Relaxed point defects in TaVB2 (Pbcm)

Each is one defect in a periodic cell, named by the atoms that it adds and removes. Nearby atoms may have rearranged, and its site needn't be the most stable one. Unless it was free, the lattice is the bulk crystal's, which may come from another functional.

Cu in place of one Ta atom (B48CuTa23V24), relaxed in r2SCAN:
96
Lattice="6.3214 -8.3954 0 6.3214 8.3954 0 -6.3214 0 9.1919" pbc="T T T"
B 5.457 -6.751 0.767
V 3.944 -5.072 0.767
Ta 7.155 -5.051 0.767
B 3.861 -2.617 0.767
B 7.185 -2.588 0.767
V 2.422 -0.87 0.767
Ta 5.492 -0.858 0.767
V 8.694 -0.855 0.767
B 2.468 1.572 0.767
B 5.465 1.611 0.767
B 8.786 1.576 0.767
V 3.93 3.312 0.767
Ta 7.167 3.339 0.767
B 3.861 5.791 0.767
B 7.19 5.82 0.767
Cu 5.406 7.529 0.766
B 5.464 -5.804 2.291
V 2.393 -3.312 2.295
Ta 5.493 -3.333 2.3
B 0.877 -1.601 2.292
B 3.865 -1.582 2.304
B 7.182 -1.601 2.301
Ta 0.824 0.838 2.274
V 3.942 0.883 2.3
Ta 7.152 0.864 2.3
V 10.254 0.877 2.291
B 2.463 2.603 2.297
B 5.465 2.607 2.301
B 8.794 2.612 2.299
V 2.389 5.086 2.289
Ta 5.501 5.095 2.272
B 3.854 6.822 2.29
V 3.94 -5.086 3.828
B 0.869 -2.59 3.829
B 3.862 -2.621 3.837
B 7.182 -2.597 3.834
Ta -0.83 -0.858 3.798
V 2.394 -0.888 3.832
Ta 5.492 -0.86 3.836
V 8.706 -0.886 3.831
B -0.857 1.595 3.825
B 2.463 1.573 3.823
B 5.466 1.605 3.832
B 8.789 1.577 3.83
Ta 0.834 3.329 3.824
V 3.94 3.321 3.827
Ta 7.156 3.345 3.829
B 3.858 5.781 3.825
B 2.468 -5.777 5.366
Ta -0.828 -3.335 5.351
V 2.39 -3.318 5.368
Ta 5.494 -3.335 5.374
B -2.458 -1.578 5.352
B 0.86 -1.603 5.355
B 3.863 -1.578 5.373
B 7.182 -1.603 5.371
V -2.385 0.884 5.365
Ta 0.835 0.86 5.358
V 3.937 0.884 5.361
Ta 7.156 0.86 5.368
B -0.856 2.595 5.359
B 2.468 2.618 5.36
B 5.466 2.595 5.367
V 2.39 5.077 5.358
B 2.464 -6.822 6.903
Ta 0.834 -5.067 6.902
V 3.94 -5.074 6.899
B -2.459 -2.621 6.889
B 0.861 -2.597 6.891
B 3.858 -2.614 6.9
V -3.927 -0.888 6.894
Ta -0.829 -0.86 6.89
V 2.385 -0.886 6.895
Ta 5.492 -0.858 6.928
B -0.856 1.605 6.894
B 2.468 1.577 6.895
B 5.465 1.595 6.9
Ta 0.835 3.345 6.897
V 3.94 3.309 6.898
B 0.869 5.805 6.897
B -0.857 -5.804 8.435
B 2.463 -5.793 8.429
Ta -0.828 -3.333 8.426
V 2.389 -3.31 8.436
B -2.456 -1.582 8.421
B 0.86 -1.601 8.424
B 3.854 -1.574 8.436
V -2.379 0.883 8.426
Ta 0.83 0.864 8.426
V 3.932 0.877 8.435
B -0.856 2.607 8.425
B 2.473 2.612 8.426
V 2.393 5.084 8.431
B 0.877 6.794 8.433
Ta 0.824 -7.557 8.452
Ta -0.82 5.095 8.454

Cu in place of one V atom (B48CuTa24V23), relaxed in r2SCAN:
96
Lattice="6.3214 -8.3954 0 6.3214 8.3954 0 -6.3214 0 9.1919" pbc="T T T"
B 5.468 -6.794 0.767
V 3.938 -5.064 0.767
Ta 7.155 -5.063 0.767
B 3.859 -2.614 0.767
B 7.17 -2.616 0.767
V 2.386 -0.88 0.767
Ta 5.474 -0.85 0.767
Cu 8.746 -0.925 0.766
B 2.47 1.578 0.767
B 5.467 1.599 0.767
B 8.795 1.666 0.767
V 3.943 3.308 0.767
Ta 7.159 3.353 0.767
B 3.856 5.75 0.767
B 7.174 5.811 0.767
Ta 5.494 7.552 0.767
B 5.466 -5.8 2.3
V 2.385 -3.303 2.3
Ta 5.49 -3.336 2.297
B 0.856 -1.6 2.299
B 3.857 -1.579 2.301
B 7.167 -1.614 2.31
Ta 0.839 0.861 2.299
V 3.939 0.883 2.299
Ta 7.166 0.862 2.293
V 10.265 0.9 2.303
B 2.469 2.619 2.299
B 5.472 2.589 2.299
B 8.791 2.633 2.295
V 2.382 5.079 2.297
Ta 5.488 5.06 2.295
B 3.868 6.802 2.314
V 3.939 -5.082 3.829
B 0.857 -2.593 3.833
B 3.859 -2.617 3.834
B 7.177 -2.592 3.835
Ta -0.831 -0.86 3.833
V 2.387 -0.883 3.833
Ta 5.488 -0.862 3.831
V 8.706 -0.877 3.819
B -0.855 1.604 3.829
B 2.469 1.58 3.83
B 5.471 1.602 3.827
B 8.792 1.578 3.835
Ta 0.84 3.341 3.832
V 3.935 3.318 3.831
Ta 7.159 3.335 3.828
B 3.857 5.779 3.833
B 2.469 -5.775 5.36
Ta -0.832 -3.34 5.36
V 2.385 -3.312 5.368
Ta 5.489 -3.34 5.365
B -2.465 -1.579 5.362
B 0.858 -1.603 5.364
B 3.857 -1.579 5.364
B 7.18 -1.603 5.362
V -2.381 0.885 5.368
Ta 0.838 0.861 5.363
V 3.941 0.885 5.358
Ta 7.159 0.861 5.363
B -0.854 2.595 5.364
B 2.469 2.62 5.365
B 5.468 2.595 5.361
V 2.385 5.083 5.358
B 2.469 -6.816 6.895
Ta 0.84 -5.054 6.894
V 3.935 -5.077 6.895
B -2.463 -2.617 6.892
B 0.855 -2.592 6.891
B 3.856 -2.616 6.893
V -3.935 -0.883 6.892
Ta -0.833 -0.862 6.895
V 2.384 -0.877 6.907
Ta 5.491 -0.86 6.892
B -0.85 1.602 6.899
B 2.47 1.579 6.891
B 5.466 1.604 6.897
Ta 0.838 3.335 6.898
V 3.939 3.314 6.896
B 0.857 5.802 6.893
Ta 0.839 -7.535 8.427
B -0.856 -5.8 8.426
B 2.47 -5.777 8.427
Ta -0.832 -3.336 8.429
V 2.382 -3.316 8.429
B -2.464 -1.579 8.424
B 0.846 -1.614 8.415
B 3.868 -1.594 8.411
V -2.383 0.883 8.427
Ta 0.845 0.862 8.432
V 3.943 0.9 8.422
B -0.849 2.589 8.427
B 2.47 2.634 8.431
Ta -0.834 5.06 8.431
V 2.385 5.092 8.426
B 0.856 6.796 8.426

Cu in place of one B atom (B47CuTa24V24), relaxed in r2SCAN:
96
Lattice="6.3214 -8.3954 0 6.3214 8.3954 0 -6.3214 0 9.1919" pbc="T T T"
B 5.468 -6.79 0.767
V 3.942 -5.083 0.767
Ta 7.158 -5.064 0.767
B 3.85 -2.634 0.767
B 7.194 -2.611 0.767
V 2.391 -0.886 0.767
Ta 5.503 -0.934 0.767
V 8.709 -0.885 0.767
B 2.493 1.576 0.767
Cu 5.413 1.555 0.767
B 8.783 1.582 0.767
V 3.881 3.398 0.767
Ta 7.192 3.364 0.767
B 3.863 5.789 0.767
B 7.178 5.808 0.767
Ta 5.49 7.543 0.767
B 5.468 -5.8 2.297
V 2.386 -3.314 2.302
Ta 5.49 -3.347 2.302
B 0.861 -1.597 2.299
B 3.858 -1.588 2.302
B 7.186 -1.611 2.302
Ta 7.212 0.838 2.333
Ta 0.835 0.865 2.298
V 10.265 0.888 2.299
B 2.47 2.617 2.303
B 8.792 2.622 2.303
V 2.394 5.08 2.301
Ta 5.491 5.071 2.301
B 3.858 6.824 2.302
V 3.87 0.83 2.379
B 5.463 2.667 2.396
V 3.941 -5.078 3.83
B 0.86 -2.592 3.833
B 3.857 -2.62 3.831
B 7.184 -2.595 3.83
Ta -0.831 -0.855 3.834
V 2.387 -0.879 3.834
Ta 5.49 -0.861 3.83
V 8.712 -0.879 3.836
B -0.854 1.606 3.825
B 2.457 1.589 3.846
B 5.469 1.606 3.846
B 8.799 1.589 3.84
Ta 0.836 3.34 3.831
V 3.935 3.322 3.848
Ta 7.164 3.344 3.84
B 3.859 5.78 3.834
B -0.853 2.593 5.348
B 2.469 -5.776 5.362
Ta -0.83 -3.335 5.364
V 2.389 -3.313 5.364
Ta 5.491 -3.335 5.362
B -2.464 -1.579 5.362
B 0.861 -1.601 5.362
B 3.858 -1.579 5.364
B 7.183 -1.601 5.364
V -2.381 0.889 5.353
Ta 0.835 0.863 5.359
V 3.94 0.889 5.373
Ta 7.157 0.863 5.367
B 2.469 2.62 5.364
B 5.468 2.593 5.377
V 2.389 5.082 5.362
B 2.457 -6.806 6.88
Ta 0.836 -5.055 6.895
V 3.935 -5.074 6.877
B -2.464 -2.62 6.895
B 0.863 -2.595 6.895
B 3.859 -2.615 6.892
V -3.934 -0.879 6.892
Ta -0.832 -0.861 6.896
V 2.391 -0.879 6.89
Ta 5.49 -0.855 6.892
B -0.853 1.606 6.88
B 2.478 1.589 6.886
B 5.468 1.606 6.901
Ta 0.843 3.344 6.885
V 3.941 3.317 6.895
B 0.86 5.803 6.893
V -2.451 0.83 8.347
B -0.858 2.667 8.33
Ta 0.835 -7.53 8.428
B -0.853 -5.8 8.429
B 2.47 -5.779 8.422
Ta -0.832 -3.347 8.423
V 2.393 -3.315 8.425
B -2.464 -1.588 8.424
B 0.864 -1.611 8.424
B 3.858 -1.571 8.424
Ta 0.89 0.838 8.393
V 3.944 0.888 8.427
B 2.471 2.622 8.423
Ta -0.83 5.071 8.425
V 2.386 5.081 8.424
B 0.861 6.799 8.426
